Relaxed structures: P-3c1 Mg4Ta2O9(0001) on P63mc AlN(10-10)

2 cells of Mg4Ta2O9(0001) on 3 of AlN(10-10), with [11-20] along [0001]; the film is strained by +4.6% and −3.2% in the plane and −0.1% along its normal. The learned potential PET-MAD placed the film on the substrate, for up to three pairs of terminations. DFT then relaxed up to 6 Å on each side of the interface, with the rest of the substrate held and the rest of the film rigid, and the same atoms of each slab alone.

The interface (42 Al, 24 Mg, 42 N, 54 O and 12 Ta atoms), relaxed in r2SCAN+rVV10:
174
Lattice="0 4.9718 0 -9.3047 0 0 0 0 51.2" pbc="T T F"
N -6.205 3.088 6.535
N -3.103 3.088 6.535
N -0.002 3.088 6.535
Al -6.206 4.838 6.731
Al -3.104 4.838 6.731
Al -0.003 4.838 6.731
Al -7.755 2.504 7.301
Al -4.653 2.504 7.301
Al -1.552 2.504 7.301
N -7.756 0.605 7.364
N -4.655 0.605 7.364
N -1.553 0.605 7.364
N -7.755 3.065 9.174
N -4.654 3.065 9.174
N -1.552 3.065 9.174
Al -7.755 4.949 9.21
Al -4.654 4.949 9.21
Al -1.552 4.949 9.21
N -6.205 0.586 10.06
N -3.103 0.586 10.06
N -0.002 0.586 10.06
Al -6.204 2.49 10.056
Al -3.103 2.49 10.056
Al -0.001 2.49 10.056
N -6.203 3.066 11.855
N -3.102 3.066 11.855
N 0 3.066 11.855
Al -6.203 4.963 11.855
Al -3.102 4.963 11.855
Al 0 4.963 11.855
N -7.754 0.58 12.75
N -4.652 0.58 12.75
N -1.551 0.58 12.75
Al -7.754 2.478 12.75
Al -4.652 2.478 12.75
Al -1.551 2.478 12.75
N -7.754 3.066 14.541
N -4.652 3.066 14.541
N -1.551 3.066 14.541
Al -7.754 4.963 14.541
Al -4.652 4.963 14.541
Al -1.551 4.963 14.541
N -6.203 0.58 15.436
N -3.102 0.58 15.436
N 0 0.58 15.436
Al -6.203 2.478 15.436
Al -3.102 2.478 15.436
Al 0 2.478 15.436
N -6.203 3.066 17.227
N -3.102 3.066 17.227
N 0 3.066 17.227
Al -6.203 4.963 17.227
Al -3.102 4.963 17.227
Al 0 4.963 17.227
N -7.754 0.58 18.122
N -4.652 0.58 18.122
N -1.551 0.58 18.122
Al -7.754 2.478 18.122
Al -4.652 2.478 18.122
Al -1.551 2.478 18.122
N -7.752 3.06 19.927
N -4.652 3.067 19.934
N -1.552 3.068 19.927
Al -7.751 4.964 19.927
Al -4.676 4.964 19.894
Al -1.528 4.963 19.894
N -3.104 0.6 20.7
N -6.198 0.568 20.816
N 0 0.569 20.804
Al -6.204 2.461 20.824
Al -3.097 2.485 20.823
Al -0.002 2.46 20.815
Al -3.104 0.034 22.431
N -6.19 3.057 22.646
N -0.027 3.054 22.625
Al -0.032 4.956 22.633
N -3.09 3.064 22.707
Al -6.168 4.958 22.652
N -4.575 0.507 23.437
N -1.623 0.492 23.407
N -7.752 0.636 23.405
Al -7.771 2.496 23.411
Al -4.672 2.329 23.478
Al -1.514 2.296 23.497
Mg -3.035 4.21 24.727
O -4.551 2.754 25.294
O -1.5 2.882 25.324
Mg -7.713 0.764 25.368
O -7.957 2.838 25.35
O -6.042 0.206 26.041
O -0.155 0.308 25.993
O -3.042 0.406 26.151
Ta -4.599 1.291 26.537
Ta -0.097 3.51 26.461
Mg -1.621 1.077 27.285
Mg -6.228 3.835 27.457
O -5.979 1.989 28.032
O -0.018 2.155 27.992
O -8.026 4.354 28.05
O -3.386 1.988 28.069
O -1.359 4.263 28.071
O -4.647 4.721 28.176
Mg -7.718 1.218 28.9
Mg -3.093 3.711 28.943
Ta -0.053 3.689 29.549
Ta -4.693 1.182 29.57
O -3.214 0.297 30.373
O -9.186 0.396 30.396
O -6.292 0.494 30.37
O -7.866 2.783 30.373
O -4.534 2.882 30.396
O -1.639 2.98 30.37
Mg -1.567 1.199 31.326
Mg -6.219 3.684 31.326
Mg -7.794 1.236 31.786
Mg -3.141 3.721 31.786
O -3.068 1.939 32.739
O -0.175 2.035 32.714
O -6.147 2.133 32.74
O -7.72 4.425 32.739
O -4.828 4.521 32.714
O -1.495 4.619 32.74
Ta -4.653 1.237 33.539
Ta 0 3.723 33.539
Mg -1.622 1.197 34.212
Mg -6.274 3.683 34.212
O -0.019 0.213 35.039
O -5.986 0.498 35.05
O -3.368 0.506 35.034
O -4.671 2.699 35.039
O -8.02 2.991 35.034
O -1.334 2.984 35.05
Mg -7.727 1.197 35.865
Mg -3.074 3.683 35.865
Ta -4.698 1.238 36.544
Ta -0.046 3.724 36.544
O -6.283 1.928 37.345
O -3.204 2.146 37.338
O -1.631 4.413 37.345
O -7.856 4.632 37.338
O -9.202 2.036 37.369
O -4.549 4.522 37.369
Mg -1.569 1.232 38.298
Mg -6.221 3.717 38.298
Mg -7.794 1.195 38.757
Mg -3.141 3.681 38.757
O -6.159 0.284 39.717
O -0.161 0.394 39.689
O -3.077 0.503 39.707
O -1.506 2.77 39.717
O -4.814 2.88 39.689
O -7.73 2.989 39.707
Ta -4.665 1.189 40.52
Ta -0.012 3.675 40.52
Mg -1.651 1.226 41.151
Mg -6.303 3.712 41.151
O -6.033 1.935 42.027
O -3.382 1.93 42.01
O -0.06 2.2 42.009
O -8.035 4.415 42.01
O -1.381 4.421 42.027
O -4.713 4.686 42.009
Mg -7.777 1.207 42.971
Mg -3.124 3.693 42.971
Ta -4.736 1.181 43.5
Ta -0.084 3.667 43.5
O -3.283 0.297 44.307
O -9.256 0.367 44.331
O -6.28 0.493 44.33
O -7.935 2.783 44.307
O -4.603 2.853 44.331
O -1.628 2.979 44.33
Mg -1.647 1.129 44.688
Mg -6.299 3.615 44.688

The strained slab of P-3c1 Mg4Ta2O9(0001) alone (24 Mg, 54 O and 12 Ta atoms), relaxed in r2SCAN+rVV10:
90
Lattice="0 4.9718 0 -9.3047 0 0 0 0 33.6" pbc="T T F"
Mg -7.721 1.134 7.194
Mg -3.068 3.62 7.194
O -6.08 0.298 7.53
O -0.112 0.365 7.502
O -3.089 0.499 7.502
O -1.428 2.783 7.53
O -4.764 2.851 7.502
O -7.741 2.985 7.502
Ta -4.629 1.183 8.339
Ta -9.282 3.669 8.339
Mg -1.587 1.204 8.85
Mg -6.239 3.69 8.85
O -5.989 1.934 9.829
O -3.336 1.941 9.809
O 0 2.199 9.829
O -7.988 4.427 9.809
O -1.336 4.42 9.829
O -4.652 4.685 9.829
Mg -7.716 1.226 10.694
Mg -3.064 3.712 10.694
Ta -4.704 1.194 11.323
Ta -0.052 3.679 11.323
O -3.213 0.298 12.132
O -6.29 0.495 12.129
O -7.865 2.784 12.132
O -1.638 2.981 12.129
O -9.185 0.396 12.155
O -4.532 2.882 12.155
Mg -1.565 1.199 13.085
Mg -6.217 3.685 13.085
Mg -7.792 1.236 13.544
Mg -3.14 3.722 13.544
O -3.066 1.939 14.498
O -0.174 2.036 14.473
O -6.146 2.134 14.499
O -7.719 4.425 14.498
O -4.826 4.522 14.473
O -1.493 4.62 14.499
Ta -4.651 1.237 15.298
Ta -9.303 3.723 15.298
Mg -1.621 1.198 15.971
Mg -6.273 3.684 15.971
O -0.017 0.213 16.798
O -5.984 0.499 16.809
O -3.366 0.506 16.792
O -4.67 2.699 16.798
O -8.019 2.992 16.792
O -1.332 2.985 16.809
Mg -7.725 1.198 17.624
Mg -3.073 3.684 17.624
Ta -4.697 1.238 18.302
Ta -0.044 3.724 18.302
O -6.282 1.928 19.104
O -9.2 2.036 19.128
O -3.202 2.147 19.097
O -1.629 4.414 19.104
O -4.548 4.522 19.128
O -7.854 4.633 19.097
Mg -1.567 1.232 20.056
Mg -6.22 3.718 20.056
Mg -7.792 1.196 20.516
Mg -3.14 3.682 20.516
O -0.16 0.395 21.448
O -4.812 2.88 21.448
O -6.157 0.284 21.476
O -3.076 0.503 21.465
O -1.505 2.77 21.476
O -7.728 2.989 21.465
Ta -4.663 1.189 22.278
Ta -0.011 3.675 22.278
Mg -1.649 1.227 22.91
Mg -6.302 3.712 22.91
O -6.032 1.935 23.786
O -3.381 1.93 23.769
O -0.059 2.2 23.768
O -8.033 4.416 23.769
O -1.379 4.421 23.786
O -4.711 4.686 23.768
Mg -7.775 1.208 24.73
Mg -3.123 3.694 24.73
Ta -4.734 1.181 25.259
Ta -0.082 3.667 25.259
O -3.281 0.297 26.066
O -9.254 0.368 26.09
O -6.279 0.493 26.089
O -7.933 2.783 26.066
O -4.602 2.854 26.09
O -1.627 2.979 26.089
Mg -1.645 1.13 26.447
Mg -6.298 3.616 26.447
